Relaxed structures: Pbcn V2C(110) on P63/mmc Hf(10-11)

2 cells of V2C(110) on 4 of Hf(10-11), with [1-10] along [01-1-1]; the film is strained by +4.2% and −4.0% in the plane and +0.3% along its normal. The learned potential PET-MAD placed the film on the substrate, for up to three pairs of terminations. DFT then relaxed up to 6 Å on each side of the interface, with the rest of the substrate held and the rest of the film rigid, and the same atoms of each slab alone.

The interface (32 C, 40 Hf and 64 V atoms), relaxed in r2SCAN+rVV10:
136
Lattice="-4.7741 5.7287 0 -7.9568 -5.7287 0 0 0 38.4" pbc="T T F"
Hf -7.956 -4.57 6.893
Hf -9.547 1.159 6.893
Hf -6.365 1.159 6.893
Hf -3.182 1.159 6.893
Hf -11.144 -1.422 7.26
Hf -7.961 -1.422 7.26
Hf -4.778 -1.422 7.26
Hf -6.37 4.307 7.26
Hf -9.546 -3.3 9.144
Hf -6.363 -3.3 9.144
Hf -7.954 2.428 9.144
Hf -4.772 2.428 9.144
Hf -9.551 -0.206 9.617
Hf -6.368 -0.206 9.617
Hf -3.186 -0.206 9.617
Hf -4.777 5.523 9.617
Hf -7.957 -1.994 11.631
Hf -4.774 -1.994 11.631
Hf -6.365 3.735 11.631
Hf -3.183 3.735 11.631
Hf -11.139 1.092 12.034
Hf -7.957 1.092 12.034
Hf -4.774 1.092 12.034
Hf -1.591 1.092 12.034
Hf -6.335 -0.716 13.911
Hf -4.811 5.037 13.872
Hf -9.549 -0.718 14.147
Hf -3.299 -0.751 14.239
Hf -4.744 -3.399 14.397
Hf -6.218 2.46 14.371
Hf -7.815 -3.462 14.458
Hf -3.182 2.332 14.487
Hf -7.649 0.854 16.293
Hf -1.642 0.678 16.352
Hf -6.298 -1.886 16.523
Hf -11.71 -1.212 16.477
Hf -4.819 0.51 17.197
Hf -9.094 -2.259 17.348
Hf -6.388 3.663 17.332
Hf -10.32 1.137 17.39
C -8.283 1.549 18.377
C -1.856 1.55 18.414
C -5.83 -1.235 18.533
V -4.132 -2.312 18.648
V -3.628 2.538 18.567
C -4.432 4.345 18.562
V -8.073 -5.18 18.664
V -7.622 -0.289 18.759
V -2.803 0.09 19.421
C -4.612 1.074 19.403
C -7.103 3.877 19.427
V -6.823 -2.735 19.453
C -8.652 -1.782 19.47
V -10.588 -0.911 19.49
C -11.061 1.044 19.453
V -6.523 1.937 19.498
V -9.259 1.433 20.224
V -9.45 -3.358 20.268
V -5.396 -0.475 20.311
V -5.325 4.181 20.302
V -7.277 -4.799 21.22
V -3.293 -1.923 21.209
V -8.245 -0.965 21.247
V -4.26 1.911 21.216
V -5.904 -2.546 22.021
V -10.953 -1.552 22.026
V -1.932 0.324 22.006
V -6.955 1.312 21.984
C -6.469 -0.629 22.085
C -8.845 2.217 22.06
C -2.496 2.243 22.077
C -4.878 5.082 22.076
C -6.821 -3.992 22.977
V -8.72 -3.094 23.039
C -9.209 -1.155 22.978
C -2.843 -1.125 22.977
V -4.743 -0.232 23.043
V -9.768 0.772 23.014
C -5.224 1.708 22.964
V -5.792 3.636 23.034
V -7.435 -0.827 23.852
V -12.396 0.177 23.858
V -3.456 2.037 23.852
V -8.418 3.041 23.858
V -6.429 -3.128 24.747
V -10.215 -1.267 24.741
V -2.451 -0.264 24.747
V -6.236 1.597 24.741
V -9.107 -3.714 25.567
C -4.667 -2.798 25.636
V -5.128 -0.85 25.567
C -7.04 0.048 25.627
C -0.689 0.066 25.636
V -8.892 0.997 25.573
C -3.061 2.913 25.627
V -4.913 3.861 25.573
C -7.385 -3.331 26.521
V -7.934 -1.405 26.545
C -3.406 -0.467 26.521
C -9.782 -0.447 26.517
V -11.688 0.452 26.543
V -3.956 1.459 26.545
C -5.804 2.417 26.517
V -7.71 3.317 26.543
V -5.619 -3.017 27.384
V -10.576 -2 27.386
V -1.641 -0.153 27.384
V -6.598 0.864 27.386
V -8.369 -3.425 28.322
V -4.39 -0.561 28.322
V -9.428 0.377 28.302
V -5.449 3.241 28.302
C -5.208 -2.167 29.115
V -12.046 -0.169 29.127
C -7.622 0.727 29.087
C -1.229 0.698 29.115
V -8.067 2.696 29.127
C -3.644 3.592 29.087
V -7.053 -1.206 29.16
V -3.075 1.658 29.16
C -10.306 0.186 30.149
C -6.328 3.05 30.149
V -6.096 -3.594 30.178
C -7.964 -2.667 30.231
V -9.876 -1.801 30.161
V -2.118 -0.729 30.178
C -3.985 0.197 30.231
V -5.898 1.063 30.161
V -8.49 0.554 30.819
V -4.512 3.419 30.819
V -8.773 -4.308 30.856
V -4.795 -1.443 30.856
V -7.252 -1.348 31.549
V -11.662 -0.156 31.547
V -3.273 1.516 31.549
V -7.684 2.709 31.547

The strained slab of Pbcn V2C(110) alone (32 C and 64 V atoms), relaxed in r2SCAN+rVV10:
96
Lattice="-4.7741 5.7287 0 -7.9568 -5.7287 0 0 0 26.88" pbc="T T F"
C -5.868 -1.541 6.952
C -1.89 1.323 6.952
C -8.036 1.484 6.954
C -4.057 4.348 6.954
V -8.033 -5.278 7.142
V -4.055 -2.414 7.142
V -7.546 -0.379 7.109
V -3.568 2.485 7.109
C -8.619 -1.833 7.747
C -11.002 1.045 7.745
C -4.641 1.031 7.747
C -7.024 3.909 7.745
V -6.849 -2.835 7.922
V -10.433 -0.842 7.909
V -2.87 0.03 7.922
V -6.454 2.022 7.909
V -9.441 -3.372 8.581
V -5.463 -0.508 8.581
V -9.206 1.4 8.567
V -5.228 4.264 8.567
V -7.24 -4.847 9.6
V -3.261 -1.982 9.6
V -8.179 -0.99 9.599
V -4.2 1.874 9.599
V -5.872 -2.579 10.401
V -10.886 -1.569 10.376
V -1.893 0.285 10.401
V -6.908 1.295 10.376
C -8.815 2.176 10.445
C -4.836 5.041 10.445
C -6.423 -0.651 10.458
C -2.445 2.213 10.458
C -9.162 -1.182 11.341
C -5.183 1.682 11.341
C -6.782 -4.026 11.352
V -8.678 -3.122 11.406
C -2.803 -1.162 11.352
V -4.7 -0.257 11.406
V -9.733 0.736 11.39
V -5.754 3.601 11.39
V -7.392 -0.864 12.229
V -12.354 0.14 12.236
V -3.414 2 12.229
V -8.375 3.004 12.236
V -6.387 -3.165 13.125
V -10.172 -1.305 13.118
V -2.408 -0.301 13.125
V -6.194 1.56 13.118
V -9.064 -3.751 13.944
V -5.086 -0.887 13.944
C -4.625 -2.835 14.013
C -6.997 0.011 14.005
C -0.646 0.029 14.013
V -8.849 0.96 13.95
C -3.019 2.875 14.005
V -4.87 3.824 13.95
C -7.342 -3.369 14.899
V -7.892 -1.442 14.923
C -9.739 -0.484 14.894
C -3.364 -0.504 14.899
V -11.646 0.415 14.92
V -3.913 1.422 14.923
C -5.761 2.38 14.894
V -7.667 3.279 14.92
V -5.577 -3.054 15.762
V -10.533 -2.038 15.763
V -1.598 -0.19 15.762
V -6.555 0.827 15.763
V -8.326 -3.462 16.699
V -4.348 -0.598 16.699
V -9.385 0.339 16.679
V -5.407 3.204 16.679
C -5.165 -2.204 17.492
V -7.011 -1.243 17.538
V -12.003 -0.206 17.505
C -7.58 0.69 17.465
C -1.187 0.661 17.492
V -3.032 1.621 17.538
V -8.024 2.658 17.505
C -3.601 3.554 17.465
V -9.834 -1.839 18.538
C -10.264 0.149 18.527
V -5.855 1.026 18.538
C -6.285 3.013 18.527
V -6.053 -3.631 18.555
C -7.921 -2.704 18.609
V -2.075 -0.766 18.555
C -3.943 0.16 18.609
V -8.731 -4.345 19.233
V -4.752 -1.48 19.233
V -8.448 0.517 19.197
V -4.469 3.382 19.197
V -7.209 -1.385 19.926
V -11.619 -0.193 19.925
V -3.231 1.479 19.926
V -7.641 2.671 19.925

The interface (32 C, 40 Hf and 64 V atoms), relaxed in r2SCAN+rVV10:
136
Lattice="-4.7741 5.7287 0 -7.9568 -5.7287 0 0 0 38.4" pbc="T T F"
Hf -7.956 -4.57 6.901
Hf -9.547 1.159 6.901
Hf -6.365 1.159 6.901
Hf -3.182 1.159 6.901
Hf -11.144 -1.422 7.268
Hf -7.961 -1.422 7.268
Hf -4.778 -1.422 7.268
Hf -6.37 4.307 7.268
Hf -9.546 -3.3 9.152
Hf -6.363 -3.3 9.152
Hf -7.954 2.428 9.152
Hf -4.772 2.428 9.152
Hf -9.551 -0.206 9.626
Hf -6.368 -0.206 9.626
Hf -3.186 -0.206 9.626
Hf -4.777 5.523 9.626
Hf -7.957 -1.994 11.639
Hf -4.774 -1.994 11.639
Hf -6.365 3.735 11.639
Hf -3.183 3.735 11.639
Hf -11.139 1.092 12.042
Hf -7.957 1.092 12.042
Hf -4.774 1.092 12.042
Hf -1.591 1.092 12.042
Hf -6.368 -0.685 14.015
Hf -3.258 -0.692 14.043
Hf -4.744 5.011 14.006
Hf -9.62 -0.68 14.144
Hf -7.87 -3.366 14.424
Hf -6.3 2.425 14.398
Hf -4.769 -3.322 14.525
Hf -3.216 2.36 14.452
Hf -1.736 0.595 16.213
Hf -7.904 0.757 16.298
Hf -6.381 -1.993 16.749
Hf -4.875 0.47 16.746
Hf -4.493 3.856 16.831
Hf -10.878 0.724 16.996
Hf -7.413 3.766 16.973
Hf -9.387 -2.398 17.079
V -4.411 -3.055 18.474
V -0.511 0.392 18.528
V -3.596 1.976 18.491
V -8.259 -0.441 18.551
C -4.898 0.607 19.088
V -6.676 1.582 19.117
C -11.443 0.725 19.237
C -7.424 3.421 19.185
V -7.138 -3.056 19.295
C -8.984 -2.12 19.281
V -10.871 -1.205 19.266
V -3.145 -0.38 19.329
V -5.885 -0.797 20.069
V -5.641 3.855 20.07
C -5.342 -2.711 20.206
C -1.403 0.085 20.215
C -7.672 0.259 20.237
V -9.706 1.063 20.247
V -1.876 2.095 20.213
C -3.746 2.983 20.201
V -3.523 -2.426 21.012
V -4.55 1.404 21.011
V -7.582 -5.287 21.064
V -8.516 -1.335 21.067
V -6.359 -2.817 21.942
V -2.361 0.01 21.946
V -3.355 3.868 21.935
V -7.301 1.019 21.969
V -6.021 3.288 22.741
C -7.138 -4.393 22.818
V -8.976 -3.436 22.769
C -3.152 -1.556 22.805
C -9.55 -1.516 22.829
V -4.987 -0.586 22.762
V -10.03 0.423 22.788
C -5.54 1.346 22.815
C -5.9 -2.037 23.716
C -8.272 0.807 23.707
C -1.921 0.827 23.716
C -4.294 3.671 23.707
V -7.813 -1.142 23.775
V -3.835 1.723 23.775
V -8.821 2.74 23.77
V -4.843 5.605 23.77
V -6.7 -3.586 24.602
V -10.491 -1.725 24.596
V -2.722 -0.721 24.602
V -6.513 1.139 24.596
V -5.507 -1.162 25.491
V -9.293 0.699 25.485
V -1.529 1.703 25.491
V -5.314 3.563 25.485
V -8.185 -1.748 26.311
V -11.948 0.099 26.317
V -4.206 1.117 26.311
V -7.969 2.963 26.317
C -7.724 -3.696 26.38
C -10.096 -0.85 26.371
C -3.745 -0.832 26.38
C -6.118 2.015 26.371
V -5.994 -3.314 27.305
C -6.452 -1.366 27.251
V -2.015 -0.449 27.305
V -7.01 0.566 27.314
C -8.863 1.518 27.264
C -2.473 1.498 27.251
V -3.032 3.43 27.314
C -4.884 4.382 27.264
V -8.669 -3.893 28.133
V -4.691 -1.028 28.133
V -9.683 -0.029 28.138
V -5.705 2.836 28.138
V -7.412 -1.5 29.022
V -3.434 1.365 29.022
V -8.476 2.331 29.037
V -4.497 5.195 29.037
C -8.251 -3.067 29.876
V -10.07 -2.097 29.944
C -10.646 -0.188 29.893
C -4.272 -0.203 29.876
V -6.092 0.767 29.944
C -6.667 2.676 29.893
V -6.375 -3.973 29.992
V -2.397 -1.109 29.992
V -8.823 0.263 30.651
V -4.844 3.127 30.651
V -5.235 -1.68 30.765
V -1.256 1.184 30.765
C -7.017 -0.649 30.971
C -9.42 2.153 30.981
C -3.038 2.215 30.971
C -5.442 5.017 30.981
V -7.912 -2.196 31.534
V -11.66 -0.219 31.528
V -3.933 0.669 31.534
V -7.682 2.645 31.528

The strained slab of Pbcn V2C(110) alone (32 C and 64 V atoms), relaxed in r2SCAN+rVV10:
96
Lattice="-4.7741 5.7287 0 -7.9568 -5.7287 0 0 0 26.88" pbc="T T F"
V -4.336 -2.688 6.947
V -8.143 -0.607 6.945
V -0.358 0.176 6.947
V -4.165 2.257 6.945
C -9.005 -2.215 7.449
C -5.026 0.649 7.45
C -11.354 0.693 7.471
C -7.375 3.557 7.471
V -10.753 -1.217 7.733
V -6.774 1.647 7.734
V -7.199 -3.155 7.83
V -3.221 -0.291 7.831
V -5.931 -0.768 8.505
V -1.952 2.096 8.505
C -5.381 -2.695 8.578
C -7.767 0.191 8.621
C -1.403 0.169 8.578
V -9.661 1.075 8.561
C -3.789 3.055 8.621
V -5.682 3.94 8.562
V -7.548 -5.224 9.424
V -3.57 -2.359 9.424
V -8.584 -1.421 9.445
V -4.605 1.443 9.445
V -6.331 -2.846 10.333
V -2.353 0.019 10.334
V -7.32 0.975 10.349
V -3.341 3.839 10.349
C -7.13 -4.421 11.212
V -8.971 -3.467 11.154
C -3.151 -1.557 11.212
C -9.541 -1.539 11.231
V -4.992 -0.603 11.154
V -10.017 0.403 11.153
C -5.563 1.326 11.231
V -6.039 3.268 11.153
C -5.902 -2.055 12.112
C -8.274 0.788 12.103
C -1.924 0.809 12.112
C -4.296 3.653 12.103
V -7.816 -1.16 12.171
V -3.837 1.704 12.171
V -8.824 2.722 12.166
V -4.845 5.586 12.166
V -6.702 -3.604 12.998
V -10.494 -1.743 12.991
V -2.724 -0.74 12.998
V -6.515 1.121 12.991
V -5.51 -1.18 13.887
V -9.295 0.681 13.881
V -1.531 1.684 13.887
V -5.317 3.545 13.881
V -8.187 -1.766 14.706
V -11.95 0.081 14.713
V -4.209 1.098 14.706
V -7.972 2.945 14.713
C -7.726 -3.714 14.776
C -10.098 -0.868 14.767
C -3.748 -0.85 14.776
C -6.12 1.996 14.767
C -6.454 -1.384 15.647
C -2.476 1.48 15.647
V -5.996 -3.332 15.701
V -2.018 -0.468 15.701
V -7.013 0.548 15.71
C -8.865 1.499 15.66
V -3.034 3.412 15.71
C -4.887 4.364 15.66
V -8.672 -3.911 16.529
V -4.693 -1.047 16.529
V -9.686 -0.047 16.533
V -5.707 2.817 16.533
V -7.414 -1.518 17.418
V -3.436 1.346 17.418
V -8.478 2.312 17.432
V -4.5 5.177 17.432
C -8.253 -3.086 18.272
V -10.073 -2.116 18.34
C -10.648 -0.206 18.288
C -4.275 -0.221 18.272
V -6.094 0.749 18.34
C -6.67 2.658 18.288
V -6.377 -3.991 18.388
V -2.399 -1.127 18.388
V -8.825 0.245 19.047
V -4.847 3.109 19.047
V -5.237 -1.698 19.161
V -1.259 1.166 19.161
C -7.019 -0.668 19.367
C -9.423 2.135 19.377
C -3.041 2.197 19.367
C -5.444 4.999 19.377
V -7.914 -2.214 19.93
V -11.663 -0.237 19.924
V -3.936 0.651 19.93
V -7.684 2.627 19.924

The interface (32 C, 40 Hf and 64 V atoms), relaxed in r2SCAN+rVV10:
136
Lattice="-4.7741 5.7287 0 -7.9568 -5.7287 0 0 0 38.4" pbc="T T F"
Hf -7.956 -4.57 6.852
Hf -9.547 1.159 6.852
Hf -6.365 1.159 6.852
Hf -3.182 1.159 6.852
Hf -11.144 -1.422 7.22
Hf -7.961 -1.422 7.22
Hf -4.778 -1.422 7.22
Hf -6.37 4.307 7.22
Hf -9.546 -3.3 9.103
Hf -6.363 -3.3 9.103
Hf -7.954 2.428 9.103
Hf -4.772 2.428 9.103
Hf -9.551 -0.206 9.577
Hf -6.368 -0.206 9.577
Hf -3.186 -0.206 9.577
Hf -4.777 5.523 9.577
Hf -7.957 -1.994 11.59
Hf -4.774 -1.994 11.59
Hf -6.365 3.735 11.59
Hf -3.183 3.735 11.59
Hf -11.139 1.092 11.993
Hf -7.957 1.092 11.993
Hf -4.774 1.092 11.993
Hf -1.591 1.092 11.993
Hf -4.867 5.008 13.942
Hf -9.547 -0.76 13.989
Hf -3.189 -0.667 13.951
Hf -6.384 -0.7 14.092
Hf -4.737 -3.31 14.331
Hf -7.986 -3.321 14.377
Hf -6.316 2.322 14.464
Hf -3.139 2.315 14.545
Hf -11.169 0.512 16.032
Hf -8.116 0.713 16.349
Hf -3.179 -1.93 16.637
Hf -5 0.568 16.688
Hf -4.568 3.69 16.662
Hf -1.358 0.581 16.786
Hf -6.118 -2.581 17.032
Hf -9.386 -1.915 17.082
V -3.016 1.77 18.439
V -6.357 2.656 18.363
V -6.887 -0.872 18.613
V -11.048 0.334 18.581
V -8.192 -3.729 19.14
V -4.182 -1.031 19.202
V -8.052 1.056 19.24
V -3.938 3.838 19.276
V -1.544 -0.329 19.853
V -5.64 -3.161 20.045
C -3.403 0.578 19.993
C -7.426 -2.174 20.072
V -9.289 -1.295 20.088
C -9.807 0.665 20.108
V -5.307 1.471 20.069
C -5.741 3.473 20.106
C -8.643 -4.603 20.919
C -4.643 -1.755 20.991
C -11.032 -1.732 21.034
C -7.092 1.152 21.015
V -2.505 2.056 20.999
V -7.501 3.106 21.033
V -6.5 -0.772 21.108
V -11.538 0.245 21.075
V -7.853 -3.038 21.843
V -3.845 -0.16 21.828
V -8.871 0.84 21.891
V -4.857 3.683 21.883
V -1.084 0.248 22.733
V -5.055 -2.608 22.758
V -10.02 -1.641 22.773
V -6.06 1.237 22.776
C -6.83 -2.95 23.637
V -7.403 -1.029 23.6
C -9.245 -0.071 23.646
C -2.845 -0.087 23.631
V -11.143 0.844 23.589
V -3.42 1.833 23.587
C -5.262 2.792 23.647
V -7.159 3.703 23.577
C -8.102 -5.276 24.526
C -10.474 -2.432 24.535
C -4.124 -2.412 24.526
C -6.496 0.432 24.535
V -8.56 -3.328 24.594
V -4.582 -0.463 24.594
V -8.348 1.384 24.59
V -4.37 4.248 24.59
V -5.883 -2.744 25.415
V -9.674 -0.883 25.422
V -1.904 0.12 25.415
V -5.695 1.981 25.422
V -6.888 -0.443 26.311
V -11.855 0.561 26.304
V -2.91 2.421 26.311
V -7.877 3.425 26.304
V -8.186 -2.702 27.14
V -4.208 0.163 27.14
V -9.221 1.165 27.134
V -5.243 4.03 27.134
C -6.286 -3.602 27.171
C -8.653 -0.755 27.187
C -2.307 -0.737 27.171
C -4.675 2.109 27.187
C -9.909 -3.086 28.076
V -5.396 -2.158 28.142
V -10.382 -1.129 28.136
C -12.3 -0.271 28.082
C -5.931 -0.221 28.076
V -1.418 0.707 28.142
V -6.403 1.736 28.136
C -8.322 2.593 28.082
V -6.712 -4.449 28.923
V -2.733 -1.584 28.923
V -7.69 -0.548 28.939
V -3.711 2.317 28.939
V -8.956 -2.918 29.903
V -4.978 -0.054 29.903
V -8.741 1.82 29.917
V -4.762 4.684 29.917
V -6.341 -2.403 30.601
V -9.95 -0.442 30.637
V -2.363 0.461 30.601
V -5.972 2.422 30.637
C -8.123 -1.375 30.787
C -10.541 1.457 30.782
C -4.145 1.489 30.787
C -6.563 4.321 30.782
V -7.539 -4.86 31.404
V -3.561 -1.996 31.404
V -7.059 0.03 31.495
V -3.081 2.894 31.495
C -9.365 -3.925 31.567
C -5.386 -1.061 31.567
C -11.577 -0.957 31.585
C -7.598 1.907 31.585

The strained slab of Pbcn V2C(110) alone (32 C and 64 V atoms), relaxed in r2SCAN+rVV10:
96
Lattice="-4.7741 5.7287 0 -7.9568 -5.7287 0 0 0 26.88" pbc="T T F"
V -10.483 -0.001 6.763
V -6.505 2.863 6.763
V -6.76 -0.92 6.952
V -2.781 1.944 6.952
V -8.215 -4.065 7.604
V -4.236 -1.201 7.604
V -8.028 1.06 7.679
V -4.05 3.925 7.679
C -7.49 -2.344 8.162
C -3.512 0.52 8.162
V -9.346 -1.398 8.304
V -5.367 1.466 8.304
V -5.665 -3.237 8.383
V -1.686 -0.373 8.383
C -9.815 0.591 8.458
C -5.836 3.456 8.458
V -6.574 -0.833 9.254
V -2.595 2.032 9.254
C -8.687 -4.657 9.359
C -11.079 -1.769 9.398
C -4.709 -1.792 9.359
V -11.551 0.196 9.437
C -7.101 1.095 9.398
V -7.573 3.061 9.437
V -7.875 -3.009 10.134
V -3.897 -0.145 10.134
V -8.905 0.771 10.229
V -4.926 3.635 10.229
V -5.115 -2.626 11.096
V -10.079 -1.659 11.112
V -1.136 0.239 11.096
V -6.1 1.205 11.112
V -11.192 0.827 11.925
V -7.213 3.691 11.925
C -6.888 -2.967 11.961
V -7.463 -1.054 11.957
C -9.297 -0.092 11.997
C -2.91 -0.103 11.961
V -3.485 1.81 11.957
C -5.318 2.773 11.997
C -8.152 -5.295 12.867
V -8.611 -3.347 12.935
C -10.525 -2.452 12.876
C -4.174 -2.431 12.867
V -4.633 -0.483 12.935
C -6.546 0.413 12.876
V -8.399 1.364 12.931
V -4.42 4.229 12.931
V -5.933 -2.764 13.756
V -9.724 -0.903 13.763
V -1.955 0.101 13.756
V -5.746 1.961 13.763
V -11.906 0.541 14.645
V -7.927 3.405 14.645
V -6.939 -0.463 14.652
V -2.96 2.402 14.652
C -6.336 -3.621 15.512
V -8.237 -2.721 15.482
C -8.704 -0.775 15.529
C -2.358 -0.757 15.512
V -4.259 0.143 15.482
V -9.272 1.146 15.475
C -4.725 2.089 15.529
V -5.293 4.01 15.475
C -9.96 -3.105 16.417
C -12.351 -0.291 16.424
C -5.981 -0.241 16.417
C -8.373 2.574 16.424
V -5.447 -2.177 16.483
V -10.432 -1.148 16.477
V -1.468 0.687 16.483
V -6.454 1.716 16.477
V -6.762 -4.468 17.265
V -2.784 -1.604 17.265
V -7.74 -0.567 17.28
V -3.762 2.297 17.28
V -9.007 -2.938 18.244
V -5.028 -0.074 18.244
V -8.791 1.8 18.259
V -4.813 4.665 18.259
V -6.392 -2.423 18.942
V -2.413 0.441 18.942
V -10.001 -0.462 18.978
V -6.022 2.402 18.978
C -8.174 -1.395 19.128
C -10.592 1.437 19.123
C -4.196 1.47 19.128
C -6.613 4.301 19.123
V -7.59 -4.88 19.746
V -3.612 -2.015 19.746
V -7.11 0.01 19.836
V -3.131 2.875 19.836
C -9.415 -3.945 19.908
C -5.437 -1.08 19.908
C -11.627 -0.977 19.926
C -7.649 1.888 19.926
